Relaxed surfaces of VSe2 (P-3m1)

Miller indices refer to the conventional cell with roughly a = 3.4 Å, c = 6.3 Å. A slab's termination, or an adsorbate's site, needn't be the most stable one. Unless it was free, the lattice is the bulk crystal's, which may come from another functional.

A (0001) slab (4 Se and 2 V atoms, net moment 1.7 μB), relaxed in RPBE:
6
Lattice="3.4214 0 0 -1.7107 2.963 0 0 0 24.0519" pbc="T T F"
Se 1.711 0.988 6.303
V 0 0 7.868
Se 0 1.975 9.432
Se 1.711 0.988 14.62
V 0 0 16.184
Se 0 1.975 17.749

A (0001) slab (16 Se and 8 V atoms, net moment 6.4 μB), relaxed in RPBE with the first 12 atoms held:
24
Lattice="6.8428 0 0 -3.4214 5.926 0 0 0 24.0519" pbc="T T F"
Se 1.711 0.988 5.053
Se 5.132 0.988 5.053
Se 0 3.951 5.053
Se 3.421 3.951 5.053
V 0 0 6.618
V 3.421 0 6.618
V -1.711 2.963 6.618
V 1.711 2.963 6.618
Se 0 1.975 8.182
Se 3.421 1.975 8.182
Se -1.711 4.938 8.182
Se 1.711 4.938 8.182
Se 2.397 0.934 13.628
Se 5.818 0.936 13.629
Se 0.688 3.896 13.629
Se 4.108 3.899 13.628
V -1.024 2.91 15.194
V 2.4 2.909 15.194
V -2.732 5.873 15.194
V 0.686 5.874 15.193
Se 0.687 1.923 16.758
Se 4.109 1.921 16.759
Se -1.025 4.886 16.759
Se 2.397 4.885 16.758

A (0001) slab with O2H added as an adsorbate (1 H, 2 O, 16 Se and 8 V atoms, net moment 6.3 μB), relaxed in RPBE with the first 12 atoms held:
27
Lattice="6.8428 0 0 -3.4214 5.926 0 0 0 24.0519" pbc="T T F"
Se 1.711 0.988 5.053
Se 5.132 0.988 5.053
Se 0 3.951 5.053
Se 3.421 3.951 5.053
V 0 0 6.618
V 3.421 0 6.618
V -1.711 2.963 6.618
V 1.711 2.963 6.618
Se 0 1.975 8.182
Se 3.421 1.975 8.182
Se -1.711 4.938 8.182
Se 1.711 4.938 8.182
Se 3.346 4.044 13.11
Se 1.618 1.105 13.446
Se 5.078 1.106 13.441
Se -0.075 4.007 13.465
V 3.353 0.089 14.857
V 1.91 3.216 14.934
V 4.782 3.215 14.933
V 3.343 5.727 14.911
Se -0.076 2.066 16.03
Se -1.781 5.059 16.534
Se 1.63 5.053 16.537
Se 3.344 2.068 16.552
O -0.075 1.743 17.949
O -0.034 2.953 18.736
H -0.986 3.106 18.906
